Relaxed crystal structures

NdMnSiH (P4/nmm), relaxed in r2SCAN:
{"group": "P4/nmm", "origin": 2, "cell": {"a": 4.058, "c": 7.877}, "sites": [["Nd", "2c", 0.25, 0.25, 0.341], ["Mn", "2a", 0.75, 0.25, 0], ["Si", "2c", 0.25, 0.25, 0.8154], ["H", "2b", 0.75, 0.25, 0.5]]}

CrMnPdPt (P4mm), relaxed in r2SCAN:
{"group": "P4mm", "cell": {"a": 2.788, "c": 7.48}, "sites": [["Mn", "1a", 0, 0, 0], ["Pt", "1b", 0.5, 0.5, 0.2493], ["Cr", "1a", 0, 0, 0.4998], ["Pd", "1b", 0.5, 0.5, 0.7504]]}
